Relaxed surfaces of Li4OsO6 (C2/m)

Miller indices refer to the conventional cell with roughly a = 5.0 Å, b = 8.6 Å, c = 5.0 Å, beta = 110.5°. A slab's termination, or an adsorbate's site, needn't be the most stable one. Unless it was free, the lattice is the bulk crystal's, which may come from another functional.

A (110) slab (12 Li, 18 O and 3 Os atoms), relaxed in r2SCAN+rVV10:
33
Lattice="4.9226 0 0 -1.0327 4.9603 0 0 0 25.8488" pbc="T T F"
O 3.877 2.527 7.254
Li 0.615 3.531 7.469
O 2.221 4.569 7.847
Li -0.166 0.983 8.235
O 1.545 2.13 8.443
Os 3.053 3.199 8.713
O -0.375 4.276 8.985
Li 2.25 0.447 9.571
O 3.836 1.819 9.71
Li 0.633 2.69 10.205
O 2.313 3.77 10.329
O 1.579 1.159 11.331
Li 3.26 2.272 11.5
O 0.042 3.149 12.038
Li 1.646 4.488 12.153
O 4.263 0.702 12.646
Os 0.843 1.738 12.924
O 2.345 2.774 13.203
Li 3.93 3.949 13.696
O 1.644 0.328 13.811
Li 3.349 1.205 14.349
O 0.107 2.318 14.518
O 3.263 4.667 15.52
Li 1.053 0.787 15.644
O 2.773 1.658 16.139
Li -0.564 3.03 16.278
O 1.028 4.161 16.864
Os 3.556 0.278 17.135
O 0.141 1.347 17.405
Li 1.852 2.493 17.613
O 3.354 3.868 18.002
Li 0.038 4.906 18.38
O 2.731 0.95 18.595

A (11-1) slab (12 Li, 18 O and 3 Os atoms), relaxed in r2SCAN+rVV10:
33
Lattice="4.9226 0 0 1.6859 5.4092 0 0 0 25.2757" pbc="T T F"
O 4.864 3.044 7.219
Li 3.312 2.057 7.734
Li 3.803 4.742 7.928
O 1.66 1.188 8.151
O 2.334 3.649 8.253
Os 5.768 2.735 8.749
O 4.291 1.79 9.405
O 5.004 4.308 9.437
Li 2.674 0.739 10.121
Li 3.361 3.403 10.23
O 1.61 2.483 10.443
O 2.759 5.146 10.987
Li 5.967 4.168 11.296
Li 5.022 1.521 11.411
O 3.376 0.4 12.024
O 4.301 3.333 12.059
Os 3.561 4.926 12.638
O 1.136 1.109 13.216
O 2.061 4.042 13.252
Li 5.337 2.921 13.865
Li 4.393 0.274 13.979
O 4.364 4.706 14.289
O 3.827 1.959 14.833
Li 2.076 1.039 15.045
Li 2.763 3.703 15.154
O 0.433 0.134 15.838
O 1.146 2.652 15.871
Os 4.592 1.707 16.527
O 3.103 0.794 17.023
O 3.777 3.254 17.125
Li 3.32 5.109 17.347
Li 2.125 2.385 17.542
O 0.573 1.399 18.057
